Relaxed structures from a DFT study of these cases:
- a single Cu adatom on bare Si(100), with buckled dimers (p(2×2))
- a 2-atom Cu cluster on bare Si(100), with buckled dimers (p(2×2))
- a 3-atom Cu cluster on bare Si(100), with buckled dimers (p(2×2))
- a 4-atom Cu cluster on bare Si(100), with buckled dimers (p(2×2))
- a 5-atom Cu cluster on bare Si(100), with buckled dimers (p(2×2))
- a 6-atom Cu cluster on bare Si(100), with buckled dimers (p(2×2))

They can include metastable forms and reference structures, such as a clean host or a free molecule. Learned potentials proposed many of the starting structures, and made any amorphous part.

A slab (Cu3H16Si56, net moment 1 μB), relaxed in rev-vdW-DF2 with the first 32 atoms held:
75
Lattice="10.8715 0 0 0 10.8715 0 0 0 27.7" pbc="T T F"
H 0.814 0.798 2.007
H 6.227 0.815 2
H 1.92 1.904 2.007
H 7.338 1.927 2
H 3.515 3.532 2.007
H 8.969 3.509 2
H 4.622 4.638 2.007
H 10.08 4.621 2
H 6.25 6.233 2.007
H 0.791 6.251 2
H 7.356 7.34 2.007
H 1.903 7.362 2
H 3.533 8.945 2
H 8.951 8.968 2.007
H 4.644 10.056 2
H 10.057 10.074 2.007
Si 0 0 2.928
Si 5.436 0 2.928
Si 2.718 2.718 2.928
Si 8.154 2.718 2.928
Si 0 5.436 2.928
Si 5.436 5.436 2.928
Si 2.718 8.154 2.928
Si 8.154 8.154 2.928
Si 4.077 1.359 4.287
Si 9.513 1.359 4.287
Si 1.359 4.077 4.287
Si 6.795 4.077 4.287
Si 4.077 6.795 4.287
Si 9.513 6.795 4.287
Si 1.359 9.513 4.287
Si 6.795 9.513 4.287
Si 5.459 2.707 5.648
Si 2.694 5.457 5.649
Si 0.012 8.135 5.649
Si 8.157 0.018 5.656
Si 10.829 2.754 5.658
Si 8.18 5.405 5.658
Si 5.427 8.153 5.656
Si 2.728 10.862 5.653
Si 1.33 1.365 6.933
Si 4.074 4.082 6.937
Si 6.799 6.776 6.947
Si 9.533 9.513 6.965
Si 6.873 1.431 7.069
Si 9.508 4.087 7.138
Si 1.287 6.735 7.081
Si 4.077 9.507 7.068
Si 2.682 2.746 8.235
Si 5.471 5.383 8.284
Si 8.179 8.118 8.26
Si 0.035 10.857 8.31
Si 5.547 0.059 8.428
Si 2.647 8.044 8.481
Si 8.202 2.735 8.601
Si 10.83 5.424 8.603
Cu 3.517 10.062 9.415
Si 4.058 1.533 9.647
Si 4.18 6.746 9.728
Si 6.841 9.417 9.71
Si 1.188 9.481 9.83
Si 9.728 1.352 9.87
Si 1.327 3.867 9.854
Si 6.747 4.185 9.878
Si 9.411 6.923 9.868
Si 3.371 4.717 10.565
Si 8.912 10.149 10.55
Si 2.349 0.37 11.122
Si 7.496 6.127 11.061
Si 5.038 3.152 11.168
Si 5.689 7.918 11.155
Si 10.447 8.53 11.31
Si 0.551 2.168 11.4
Cu 4.154 9.608 11.879
Cu 4.261 1.215 12.111

A slab (Cu4H16Si56), relaxed in r2SCAN+rVV10 with the first 32 atoms held:
76
Lattice="10.8715 0 0 0 10.8715 0 0 0 27.7" pbc="T T F"
H 0.814 0.798 2.007
H 6.227 0.815 2
H 1.92 1.904 2.007
H 7.338 1.927 2
H 3.515 3.532 2.007
H 8.969 3.509 2
H 4.622 4.638 2.007
H 10.08 4.621 2
H 6.25 6.233 2.007
H 0.791 6.251 2
H 7.356 7.34 2.007
H 1.903 7.362 2
H 3.533 8.945 2
H 8.951 8.968 2.007
H 4.644 10.056 2
H 10.057 10.074 2.007
Si 0 0 2.928
Si 5.436 0 2.928
Si 2.718 2.718 2.928
Si 8.154 2.718 2.928
Si 0 5.436 2.928
Si 5.436 5.436 2.928
Si 2.718 8.154 2.928
Si 8.154 8.154 2.928
Si 4.077 1.359 4.287
Si 9.513 1.359 4.287
Si 1.359 4.077 4.287
Si 6.795 4.077 4.287
Si 4.077 6.795 4.287
Si 9.513 6.795 4.287
Si 1.359 9.513 4.287
Si 6.795 9.513 4.287
Si 8.126 0.03 5.646
Si 5.468 2.688 5.645
Si 10.838 2.75 5.645
Si 2.697 5.442 5.642
Si 8.18 5.408 5.646
Si 0.008 8.131 5.642
Si 5.426 8.179 5.642
Si 2.737 10.868 5.642
Si 1.353 1.382 6.92
Si 4.081 4.054 6.92
Si 6.814 6.794 6.921
Si 9.493 9.515 6.92
Si 6.826 1.388 7.109
Si 9.48 4.049 7.109
Si 1.323 6.757 7.058
Si 4.112 9.552 7.058
Si 10.83 0.042 8.206
Si 5.472 5.399 8.205
Si 2.715 2.721 8.262
Si 2.716 8.156 8.336
Si 8.151 8.157 8.263
Si 5.479 0.047 8.499
Si 10.826 5.393 8.499
Si 8.153 2.719 8.603
Si 4.138 6.734 9.53
Si 1.295 9.577 9.529
Si 9.634 1.238 9.847
Si 4.031 1.463 9.758
Si 1.4 3.975 9.761
Si 6.671 4.2 9.843
Si 9.41 6.841 9.758
Si 6.897 9.473 9.762
Si 2.382 0.284 10.96
Si 0.659 2.071 10.991
Si 4.771 3.37 10.982
Si 3.049 5.156 10.96
Si 7.503 6.1 10.982
Si 5.716 7.823 10.96
Si 10.588 8.49 10.96
Si 8.801 10.213 10.992
Cu 1.308 6.744 11.767
Cu 4.127 9.566 11.767
Cu 3.644 7.23 11.884
Cu 1.79 9.081 11.885

A slab (Cu4H16Si56), relaxed in r2SCAN+rVV10 with the first 32 atoms held:
76
Lattice="10.8715 0 0 0 10.8715 0 0 0 27.7" pbc="T T F"
H 0.814 0.798 2.007
H 6.227 0.815 2
H 1.92 1.904 2.007
H 7.338 1.927 2
H 3.515 3.532 2.007
H 8.969 3.509 2
H 4.622 4.638 2.007
H 10.08 4.621 2
H 6.25 6.233 2.007
H 0.791 6.251 2
H 7.356 7.34 2.007
H 1.903 7.362 2
H 3.533 8.945 2
H 8.951 8.968 2.007
H 4.644 10.056 2
H 10.057 10.074 2.007
Si 0 0 2.928
Si 5.436 0 2.928
Si 2.718 2.718 2.928
Si 8.154 2.718 2.928
Si 0 5.436 2.928
Si 5.436 5.436 2.928
Si 2.718 8.154 2.928
Si 8.154 8.154 2.928
Si 4.077 1.359 4.287
Si 9.513 1.359 4.287
Si 1.359 4.077 4.287
Si 6.795 4.077 4.287
Si 4.077 6.795 4.287
Si 9.513 6.795 4.287
Si 1.359 9.513 4.287
Si 6.795 9.513 4.287
Si 8.139 0.005 5.64
Si 0.008 2.73 5.638
Si 5.418 2.725 5.648
Si 8.18 5.431 5.645
Si 5.421 8.17 5.632
Si 2.745 10.843 5.64
Si 2.676 5.468 5.651
Si 0.024 8.122 5.656
Si 1.389 1.353 6.93
Si 4.033 4.091 6.941
Si 6.796 6.817 6.927
Si 9.506 9.492 6.935
Si 6.773 1.36 7.027
Si 9.603 4.142 7.043
Si 1.357 6.801 7.128
Si 4.035 9.445 7.067
Si 5.389 5.485 8.204
Si 0.03 10.841 8.206
Si 2.701 2.728 8.291
Si 8.16 8.142 8.286
Si 8.204 2.822 8.358
Si 5.324 10.793 8.487
Si 0.04 5.461 8.583
Si 2.703 8.131 8.574
Cu 7.413 0.763 9.274
Si 9.707 1.38 9.597
Si 6.769 4.236 9.56
Si 3.976 1.394 9.751
Si 4.158 6.667 9.822
Si 9.403 6.869 9.826
Si 6.814 9.367 9.783
Si 1.25 9.614 9.802
Si 1.454 3.977 9.851
Si 5.236 3.03 10.915
Si 2.108 0.595 10.959
Si 3.41 4.743 10.981
Si 5.993 7.53 11.007
Si 10.233 8.791 10.954
Si 7.715 5.827 11.098
Si 8.537 10.595 11.081
Si 0.405 2.308 11.155
Cu 6.846 1.39 11.775
Cu 7.296 3.74 11.926
Cu 9.198 1.839 11.972

A slab (Cu4H16Si56), relaxed in PBEsol with the first 32 atoms held:
76
Lattice="10.8715 0 0 0 10.8715 0 0 0 27.7" pbc="T T F"
H 0.814 0.798 2.007
H 6.227 0.815 2
H 1.92 1.904 2.007
H 7.338 1.927 2
H 3.515 3.532 2.007
H 8.969 3.509 2
H 4.622 4.638 2.007
H 10.08 4.621 2
H 6.25 6.233 2.007
H 0.791 6.251 2
H 7.356 7.34 2.007
H 1.903 7.362 2
H 3.533 8.945 2
H 8.951 8.968 2.007
H 4.644 10.056 2
H 10.057 10.074 2.007
Si 0 0 2.928
Si 5.436 0 2.928
Si 2.718 2.718 2.928
Si 8.154 2.718 2.928
Si 0 5.436 2.928
Si 5.436 5.436 2.928
Si 2.718 8.154 2.928
Si 8.154 8.154 2.928
Si 4.077 1.359 4.287
Si 9.513 1.359 4.287
Si 1.359 4.077 4.287
Si 6.795 4.077 4.287
Si 4.077 6.795 4.287
Si 9.513 6.795 4.287
Si 1.359 9.513 4.287
Si 6.795 9.513 4.287
Si 8.124 0.032 5.64
Si 5.47 2.686 5.64
Si 10.836 2.752 5.641
Si 2.698 5.442 5.638
Si 8.182 5.406 5.641
Si 0.009 8.131 5.638
Si 5.426 8.178 5.638
Si 2.736 10.867 5.638
Si 1.35 1.384 6.914
Si 4.083 4.053 6.913
Si 6.817 6.793 6.914
Si 9.49 9.517 6.913
Si 1.32 6.754 7.048
Si 4.114 9.556 7.047
Si 6.831 1.394 7.101
Si 9.475 4.045 7.101
Si 10.824 0.046 8.199
Si 5.479 5.394 8.198
Si 2.716 2.719 8.255
Si 2.715 8.157 8.315
Si 8.153 8.156 8.256
Si 5.483 0.049 8.479
Si 10.821 5.392 8.482
Si 8.153 2.72 8.6
Si 4.134 6.74 9.501
Si 1.296 9.573 9.503
Si 4.043 1.461 9.74
Si 1.388 3.976 9.74
Si 9.409 6.833 9.744
Si 6.894 9.481 9.743
Si 9.626 1.238 9.846
Si 6.68 4.203 9.845
Si 2.386 0.278 10.919
Si 0.678 2.053 10.947
Si 4.752 3.39 10.937
Si 3.043 5.164 10.917
Si 5.701 7.833 10.926
Si 10.599 8.482 10.93
Si 7.489 6.123 10.961
Si 8.812 10.192 10.963
Cu 1.301 6.746 11.685
Cu 4.128 9.568 11.678
Cu 3.631 7.235 11.857
Cu 1.8 9.079 11.859

A slab (Cu4H16Si56), relaxed in rev-vdW-DF2 with the first 32 atoms held:
76
Lattice="10.8715 0 0 0 10.8715 0 0 0 27.7" pbc="T T F"
H 0.814 0.798 2.007
H 6.227 0.815 2
H 1.92 1.904 2.007
H 7.338 1.927 2
H 3.515 3.532 2.007
H 8.969 3.509 2
H 4.622 4.638 2.007
H 10.08 4.621 2
H 6.25 6.233 2.007
H 0.791 6.251 2
H 7.356 7.34 2.007
H 1.903 7.362 2
H 3.533 8.945 2
H 8.951 8.968 2.007
H 4.644 10.056 2
H 10.057 10.074 2.007
Si 0 0 2.928
Si 5.436 0 2.928
Si 2.718 2.718 2.928
Si 8.154 2.718 2.928
Si 0 5.436 2.928
Si 5.436 5.436 2.928
Si 2.718 8.154 2.928
Si 8.154 8.154 2.928
Si 4.077 1.359 4.287
Si 9.513 1.359 4.287
Si 1.359 4.077 4.287
Si 6.795 4.077 4.287
Si 4.077 6.795 4.287
Si 9.513 6.795 4.287
Si 1.359 9.513 4.287
Si 6.795 9.513 4.287
Si 8.125 0.032 5.655
Si 5.467 2.689 5.656
Si 10.836 2.751 5.656
Si 2.698 5.444 5.654
Si 8.179 5.409 5.655
Si 0.008 8.134 5.654
Si 5.424 8.178 5.654
Si 2.733 10.869 5.654
Si 1.347 1.384 6.946
Si 4.083 4.056 6.944
Si 6.812 6.792 6.943
Si 9.491 9.522 6.945
Si 6.825 1.391 7.125
Si 9.477 4.051 7.126
Si 1.324 6.761 7.077
Si 4.106 9.552 7.076
Si 5.469 5.402 8.247
Si 10.83 0.042 8.251
Si 2.714 2.721 8.294
Si 8.151 8.157 8.292
Si 2.714 8.159 8.371
Si 5.476 0.046 8.518
Si 10.823 5.398 8.519
Si 8.149 2.723 8.63
Si 4.129 6.742 9.577
Si 1.297 9.573 9.58
Si 4.04 1.465 9.793
Si 1.389 3.981 9.792
Si 9.407 6.835 9.793
Si 6.892 9.481 9.79
Si 9.617 1.246 9.9
Si 6.679 4.2 9.896
Si 2.387 0.288 11.002
Si 0.648 2.086 11.047
Si 3.043 5.157 11.002
Si 5.714 7.829 11
Si 10.585 8.487 11.005
Si 4.781 3.357 11.053
Si 7.519 6.092 11.062
Si 8.778 10.222 11.062
Cu 4.14 9.579 11.848
Cu 1.291 6.737 11.852
Cu 3.654 7.22 11.993
Cu 1.775 9.097 11.996

A slab (Cu4H16Si56), relaxed in PBEsol with the first 32 atoms held:
76
Lattice="10.8715 0 0 0 10.8715 0 0 0 27.7" pbc="T T F"
H 0.814 0.798 2.007
H 6.227 0.815 2
H 1.92 1.904 2.007
H 7.338 1.927 2
H 3.515 3.532 2.007
H 8.969 3.509 2
H 4.622 4.638 2.007
H 10.08 4.621 2
H 6.25 6.233 2.007
H 0.791 6.251 2
H 7.356 7.34 2.007
H 1.903 7.362 2
H 3.533 8.945 2
H 8.951 8.968 2.007
H 4.644 10.056 2
H 10.057 10.074 2.007
Si 0 0 2.928
Si 5.436 0 2.928
Si 2.718 2.718 2.928
Si 8.154 2.718 2.928
Si 0 5.436 2.928
Si 5.436 5.436 2.928
Si 2.718 8.154 2.928
Si 8.154 8.154 2.928
Si 4.077 1.359 4.287
Si 9.513 1.359 4.287
Si 1.359 4.077 4.287
Si 6.795 4.077 4.287
Si 4.077 6.795 4.287
Si 9.513 6.795 4.287
Si 1.359 9.513 4.287
Si 6.795 9.513 4.287
Si 8.151 0 5.639
Si -0.001 2.737 5.631
Si 5.427 2.718 5.645
Si 8.173 5.438 5.643
Si 2.675 5.468 5.643
Si 5.416 8.17 5.629
Si 2.741 10.845 5.635
Si 0.03 8.119 5.652
Si 1.373 1.353 6.918
Si 4.041 4.094 6.926
Si 6.8 6.835 6.931
Si 9.515 9.485 6.939
Si 6.781 1.35 7.02
Si 9.607 4.16 7.031
Si 1.36 6.794 7.118
Si 4.016 9.437 7.054
Si 5.388 5.491 8.196
Si 0.037 10.844 8.224
Si 2.692 2.735 8.263
Si 8.213 2.825 8.334
Si 8.173 8.141 8.297
Si 5.338 10.766 8.451
Si 0.021 5.488 8.575
Si 2.69 8.13 8.569
Cu 7.369 0.808 9.293
Si 6.764 4.222 9.533
Si 9.688 1.382 9.588
Si 4.016 1.395 9.701
Si 1.461 4.009 9.815
Si 4.155 6.672 9.818
Si 9.458 6.944 9.845
Si 6.831 9.384 9.777
Si 1.125 9.471 9.841
Si 1.943 0.659 10.519
Si 5.242 3.021 10.919
Si 3.427 4.727 10.947
Si 7.743 5.822 11.016
Si 6.026 7.511 10.959
Si 0.401 2.352 11.128
Si 8.555 10.591 11.061
Si 10.254 8.71 11.295
Cu 6.851 1.392 11.729
Cu 9.194 1.861 11.936
Cu 7.337 3.739 11.886

A slab (Cu4H16Si56), relaxed in rev-vdW-DF2 with the first 32 atoms held:
76
Lattice="10.8715 0 0 0 10.8715 0 0 0 27.7" pbc="T T F"
H 0.814 0.798 2.007
H 6.227 0.815 2
H 1.92 1.904 2.007
H 7.338 1.927 2
H 3.515 3.532 2.007
H 8.969 3.509 2
H 4.622 4.638 2.007
H 10.08 4.621 2
H 6.25 6.233 2.007
H 0.791 6.251 2
H 7.356 7.34 2.007
H 1.903 7.362 2
H 3.533 8.945 2
H 8.951 8.968 2.007
H 4.644 10.056 2
H 10.057 10.074 2.007
Si 0 0 2.928
Si 5.436 0 2.928
Si 2.718 2.718 2.928
Si 8.154 2.718 2.928
Si 0 5.436 2.928
Si 5.436 5.436 2.928
Si 2.718 8.154 2.928
Si 8.154 8.154 2.928
Si 4.077 1.359 4.287
Si 9.513 1.359 4.287
Si 1.359 4.077 4.287
Si 6.795 4.077 4.287
Si 4.077 6.795 4.287
Si 9.513 6.795 4.287
Si 1.359 9.513 4.287
Si 6.795 9.513 4.287
Si 0.007 2.732 5.649
Si 5.423 8.164 5.648
Si 8.142 0.007 5.652
Si 5.427 2.721 5.659
Si 8.175 5.437 5.654
Si 2.675 5.467 5.656
Si 0.029 8.115 5.657
Si 2.737 10.848 5.652
Si 9.512 9.483 6.941
Si 1.385 1.358 6.963
Si 4.036 4.09 6.952
Si 6.799 6.815 6.966
Si 6.787 1.362 7.057
Si 9.621 4.17 7.051
Si 1.358 6.796 7.138
Si 4.019 9.435 7.076
Si 0.028 10.829 8.244
Si 2.689 2.747 8.33
Si 5.392 5.472 8.257
Si 8.191 8.129 8.323
Si 8.224 2.836 8.358
Si 5.328 10.793 8.474
Si 0.047 5.471 8.617
Si 2.695 8.126 8.6
Cu 7.272 0.949 9.471
Si 9.66 1.343 9.621
Si 6.747 4.174 9.613
Si 4.033 1.415 9.784
Si 6.846 9.426 9.795
Si 1.53 4.063 9.907
Si 4.01 6.547 9.898
Si 9.503 6.956 9.888
Si 1.135 9.476 9.876
Si 1.964 0.654 10.612
Si 6.058 7.374 10.631
Si 0.381 2.359 11.121
Si 5.179 3.074 11.064
Si 7.782 5.81 11.07
Si 8.552 10.555 11.158
Si 3.269 4.833 11.428
Si 10.322 8.666 11.41
Cu 6.818 1.411 11.897
Cu 9.218 1.808 12.058
Cu 7.273 3.788 12.054

A slab (Cu5H16Si56, net moment 1 μB), relaxed in r2SCAN+rVV10 with the first 32 atoms held:
77
Lattice="10.8715 0 0 0 10.8715 0 0 0 27.7" pbc="T T F"
H 0.814 0.798 2.007
H 6.227 0.815 2
H 1.92 1.904 2.007
H 7.338 1.927 2
H 3.515 3.532 2.007
H 8.969 3.509 2
H 4.622 4.638 2.007
H 10.08 4.621 2
H 6.25 6.233 2.007
H 0.791 6.251 2
H 7.356 7.34 2.007
H 1.903 7.362 2
H 3.533 8.945 2
H 8.951 8.968 2.007
H 4.644 10.056 2
H 10.057 10.074 2.007
Si 0 0 2.928
Si 5.436 0 2.928
Si 2.718 2.718 2.928
Si 8.154 2.718 2.928
Si 0 5.436 2.928
Si 5.436 5.436 2.928
Si 2.718 8.154 2.928
Si 8.154 8.154 2.928
Si 4.077 1.359 4.287
Si 9.513 1.359 4.287
Si 1.359 4.077 4.287
Si 6.795 4.077 4.287
Si 4.077 6.795 4.287
Si 9.513 6.795 4.287
Si 1.359 9.513 4.287
Si 6.795 9.513 4.287
Si 5.473 2.682 5.646
Si 10.837 2.735 5.645
Si 2.705 5.457 5.643
Si 0.031 8.143 5.641
Si 5.41 8.177 5.648
Si 8.146 0.019 5.652
Si 8.149 5.415 5.652
Si 2.743 10.853 5.653
Si 1.336 1.345 6.923
Si 4.1 4.075 6.907
Si 6.776 6.798 6.944
Si 9.533 9.522 6.934
Si 6.804 1.343 7.094
Si 9.459 4.042 7.072
Si 1.379 6.818 7.062
Si 4.102 9.531 7.091
Si 2.724 2.712 8.185
Si 8.134 8.188 8.232
Si 0.013 0.009 8.3
Si 5.399 5.435 8.285
Si 10.82 5.448 8.364
Si 8.134 2.67 8.548
Si 2.745 8.182 8.478
Si 5.499 10.854 8.526
Si 1.384 4.052 9.542
Si 3.99 1.422 9.659
Si 9.499 6.898 9.666
Si 1.296 9.548 9.749
Si 9.55 1.217 9.83
Si 6.685 4.114 9.81
Si 4.194 6.819 9.755
Si 6.906 9.389 9.826
Si 7.438 6.199 10.507
Si 0.49 2.284 10.865
Si 2.947 5.194 10.905
Si 2.239 0.474 10.976
Si 4.821 3.265 10.983
Si 8.816 10.16 11.038
Si 10.605 8.396 11.095
Si 5.854 7.75 11.195
Cu 1.194 6.676 11.821
Cu 1.132 4.208 12.045
Cu 3.976 1.46 12.145
Cu 3.425 3.761 12.702
Cu 1.719 1.931 12.762

A slab (Cu5H16Si56, net moment 1 μB), relaxed in r2SCAN+rVV10 with the first 32 atoms held:
77
Lattice="10.8715 0 0 0 10.8715 0 0 0 27.7" pbc="T T F"
H 0.814 0.798 2.007
H 6.227 0.815 2
H 1.92 1.904 2.007
H 7.338 1.927 2
H 3.515 3.532 2.007
H 8.969 3.509 2
H 4.622 4.638 2.007
H 10.08 4.621 2
H 6.25 6.233 2.007
H 0.791 6.251 2
H 7.356 7.34 2.007
H 1.903 7.362 2
H 3.533 8.945 2
H 8.951 8.968 2.007
H 4.644 10.056 2
H 10.057 10.074 2.007
Si 0 0 2.928
Si 5.436 0 2.928
Si 2.718 2.718 2.928
Si 8.154 2.718 2.928
Si 0 5.436 2.928
Si 5.436 5.436 2.928
Si 2.718 8.154 2.928
Si 8.154 8.154 2.928
Si 4.077 1.359 4.287
Si 9.513 1.359 4.287
Si 1.359 4.077 4.287
Si 6.795 4.077 4.287
Si 4.077 6.795 4.287
Si 9.513 6.795 4.287
Si 1.359 9.513 4.287
Si 6.795 9.513 4.287
Si 8.135 0.008 5.641
Si 5.439 2.705 5.646
Si 10.862 2.74 5.643
Si 8.175 5.422 5.632
Si 0.05 8.119 5.642
Si 5.4 8.187 5.641
Si 2.732 10.848 5.65
Si 2.691 5.463 5.652
Si 1.365 1.359 6.941
Si 4.056 4.088 6.943
Si 6.786 6.802 6.897
Si 9.533 9.488 6.9
Si 6.756 1.329 7.053
Si 9.55 4.117 7.055
Si 1.398 6.823 7.123
Si 4.035 9.485 7.1
Si 5.377 5.516 8.224
Si 8.187 8.121 8.199
Si 0.009 10.834 8.23
Si 2.716 2.717 8.283
Si 8.134 2.743 8.335
Si 0.045 5.472 8.505
Si 5.394 10.823 8.474
Si 2.729 8.157 8.62
Si 9.569 1.35 9.548
Si 6.716 4.171 9.531
Si 6.829 9.328 9.626
Si 3.971 1.374 9.77
Si 1.462 4.038 9.783
Si 9.445 6.873 9.751
Si 4.241 6.727 9.898
Si 1.23 9.632 9.85
Si 5.132 3.059 10.933
Si 8.476 10.538 10.901
Si 2.051 0.659 10.997
Si 0.274 2.403 11.004
Si 3.373 4.803 10.987
Si 7.777 5.755 10.986
Si 10.204 8.771 10.964
Si 6.057 7.592 11.187
Cu 6.656 1.255 11.823
Cu 9.017 1.791 11.84
Cu 9.518 4.138 11.777
Cu 7.192 3.627 11.857
Cu 6.689 9.607 12.033

A slab (Cu5H16Si56, net moment 1 μB), relaxed in r2SCAN+rVV10 with the first 32 atoms held:
77
Lattice="10.8715 0 0 0 10.8715 0 0 0 27.7" pbc="T T F"
H 0.814 0.798 2.007
H 6.227 0.815 2
H 1.92 1.904 2.007
H 7.338 1.927 2
H 3.515 3.532 2.007
H 8.969 3.509 2
H 4.622 4.638 2.007
H 10.08 4.621 2
H 6.25 6.233 2.007
H 0.791 6.251 2
H 7.356 7.34 2.007
H 1.903 7.362 2
H 3.533 8.945 2
H 8.951 8.968 2.007
H 4.644 10.056 2
H 10.057 10.074 2.007
Si 0 0 2.928
Si 5.436 0 2.928
Si 2.718 2.718 2.928
Si 8.154 2.718 2.928
Si 0 5.436 2.928
Si 5.436 5.436 2.928
Si 2.718 8.154 2.928
Si 8.154 8.154 2.928
Si 4.077 1.359 4.287
Si 9.513 1.359 4.287
Si 1.359 4.077 4.287
Si 6.795 4.077 4.287
Si 4.077 6.795 4.287
Si 9.513 6.795 4.287
Si 1.359 9.513 4.287
Si 6.795 9.513 4.287
Si 8.133 0.004 5.639
Si 0.023 2.712 5.647
Si 5.437 2.704 5.632
Si 8.171 5.435 5.64
Si 2.69 5.467 5.643
Si 0.019 8.135 5.637
Si 5.409 8.177 5.658
Si 2.755 10.835 5.652
Si 1.39 1.333 6.945
Si 4.057 4.082 6.919
Si 6.807 6.819 6.946
Si 9.512 9.494 6.925
Si 6.727 1.307 7.033
Si 9.563 4.102 7.023
Si 1.406 6.863 7.082
Si 4.049 9.475 7.127
Si 5.403 5.465 8.213
Si 0.062 10.791 8.219
Si 2.744 2.702 8.265
Si 8.145 2.652 8.323
Si 8.184 8.144 8.292
Si 0.137 5.543 8.538
Si 5.401 10.82 8.515
Si 2.694 8.176 8.631
Cu 8.894 4.8 9.234
Si 9.576 1.246 9.525
Si 6.653 4.074 9.572
Si 3.967 1.379 9.779
Si 1.518 4.037 9.761
Si 4.194 6.667 9.84
Si 6.893 9.445 9.777
Si 9.558 7.042 9.858
Si 1.137 9.564 9.904
Si 0.29 2.388 10.904
Si 6.09 7.536 10.947
Si 2.036 0.624 10.956
Si 3.41 4.759 11.007
Si 8.59 10.517 11.014
Si 5.144 2.982 11.055
Si 7.79 5.752 11.087
Si 10.362 8.69 11.451
Cu 6.812 1.243 11.745
Cu 9.564 4.124 11.725
Cu 9.123 1.776 11.871
Cu 7.222 3.614 11.921

A slab (Cu5H16Si56, net moment 1 μB), relaxed in r2SCAN+rVV10 with the first 32 atoms held:
77
Lattice="10.8715 0 0 0 10.8715 0 0 0 27.7" pbc="T T F"
H 0.814 0.798 2.007
H 6.227 0.815 2
H 1.92 1.904 2.007
H 7.338 1.927 2
H 3.515 3.532 2.007
H 8.969 3.509 2
H 4.622 4.638 2.007
H 10.08 4.621 2
H 6.25 6.233 2.007
H 0.791 6.251 2
H 7.356 7.34 2.007
H 1.903 7.362 2
H 3.533 8.945 2
H 8.951 8.968 2.007
H 4.644 10.056 2
H 10.057 10.074 2.007
Si 0 0 2.928
Si 5.436 0 2.928
Si 2.718 2.718 2.928
Si 8.154 2.718 2.928
Si 0 5.436 2.928
Si 5.436 5.436 2.928
Si 2.718 8.154 2.928
Si 8.154 8.154 2.928
Si 4.077 1.359 4.287
Si 9.513 1.359 4.287
Si 1.359 4.077 4.287
Si 6.795 4.077 4.287
Si 4.077 6.795 4.287
Si 9.513 6.795 4.287
Si 1.359 9.513 4.287
Si 6.795 9.513 4.287
Si 5.498 2.679 5.624
Si 10.836 2.771 5.648
Si 2.687 5.459 5.631
Si 5.394 8.199 5.619
Si 2.734 10.86 5.624
Si 8.171 5.418 5.653
Si 0.003 8.133 5.661
Si 8.162 10.835 5.695
Si 4.063 4.029 6.849
Si 1.314 1.331 6.885
Si 6.733 6.784 6.881
Si 6.871 1.402 7.088
Si 9.513 4.109 7.126
Si 1.349 6.8 7.066
Si 9.459 9.379 7.06
Si 4.123 9.588 7.055
Si 10.802 0.026 8.227
Si 2.76 2.646 8.151
Si 5.368 5.393 8.175
Si 7.954 8.036 8.403
Si 2.74 8.211 8.355
Si 5.489 0.116 8.474
Si 0.037 5.429 8.519
Si 8.218 2.724 8.57
Si 1.462 3.882 9.567
Si 4.155 6.803 9.578
Si 1.383 9.7 9.561
Si 4.078 1.533 9.727
Si 6.862 4.36 9.734
Si 6.815 9.548 9.771
Si 9.718 1.305 9.869
Si 7.778 6.516 10.327
Si 4.763 3.681 10.548
Si 10.123 6.254 10.675
Si 10.633 8.574 10.899
Si 8.832 10.216 10.874
Si 2.401 0.467 11.022
Si 2.937 5.214 10.959
Si 5.742 7.88 11.037
Si 0.615 2.239 11.179
Cu 0.605 4.503 11.681
Cu 4.135 9.672 11.778
Cu 1.207 6.823 11.912
Cu 3.584 7.325 11.863
Cu 1.818 9.182 11.877

A slab (Cu5H16Si56, net moment 1 μB), relaxed in PBEsol with the first 32 atoms held:
77
Lattice="10.8715 0 0 0 10.8715 0 0 0 27.7" pbc="T T F"
H 0.814 0.798 2.007
H 6.227 0.815 2
H 1.92 1.904 2.007
H 7.338 1.927 2
H 3.515 3.532 2.007
H 8.969 3.509 2
H 4.622 4.638 2.007
H 10.08 4.621 2
H 6.25 6.233 2.007
H 0.791 6.251 2
H 7.356 7.34 2.007
H 1.903 7.362 2
H 3.533 8.945 2
H 8.951 8.968 2.007
H 4.644 10.056 2
H 10.057 10.074 2.007
Si 0 0 2.928
Si 5.436 0 2.928
Si 2.718 2.718 2.928
Si 8.154 2.718 2.928
Si 0 5.436 2.928
Si 5.436 5.436 2.928
Si 2.718 8.154 2.928
Si 8.154 8.154 2.928
Si 4.077 1.359 4.287
Si 9.513 1.359 4.287
Si 1.359 4.077 4.287
Si 6.795 4.077 4.287
Si 4.077 6.795 4.287
Si 9.513 6.795 4.287
Si 1.359 9.513 4.287
Si 6.795 9.513 4.287
Si 8.129 0.016 5.636
Si 5.436 2.706 5.645
Si 10.869 2.724 5.644
Si 8.18 5.415 5.619
Si 0.052 8.119 5.641
Si 5.398 8.193 5.629
Si 2.73 10.85 5.65
Si 2.692 5.464 5.652
Si 4.04 4.072 6.945
Si 6.785 6.8 6.867
Si 9.533 9.5 6.888
Si 1.364 1.346 6.968
Si 9.553 4.108 7.031
Si 6.748 1.326 7.05
Si 1.406 6.83 7.119
Si 4.044 9.492 7.084
Si 5.377 5.513 8.195
Si 8.184 8.122 8.164
Si 2.735 2.7 8.32
Si 8.14 2.742 8.314
Si 10.868 10.806 8.271
Si 0.051 5.451 8.467
Si 5.375 10.837 8.471
Si 2.734 8.182 8.598
Si 9.598 1.403 9.545
Si 6.758 4.207 9.502
Si 6.809 9.32 9.586
Si 9.44 6.829 9.7
Si 3.913 1.306 9.811
Si 1.379 3.989 9.798
Si 4.276 6.783 9.856
Si 1.394 9.746 9.896
Si 10.18 8.918 10.497
Si 3.484 4.692 10.58
Si 8.448 10.579 10.831
Si 5.176 3.02 10.854
Si 7.795 5.757 11.007
Si 0.317 2.316 11.071
Si 6.098 7.585 11.178
Si 2.192 0.59 11.367
Cu 9.565 4.107 11.642
Cu 6.657 1.254 11.787
Cu 9.006 1.783 11.828
Cu 7.234 3.602 11.803
Cu 6.706 9.618 11.991
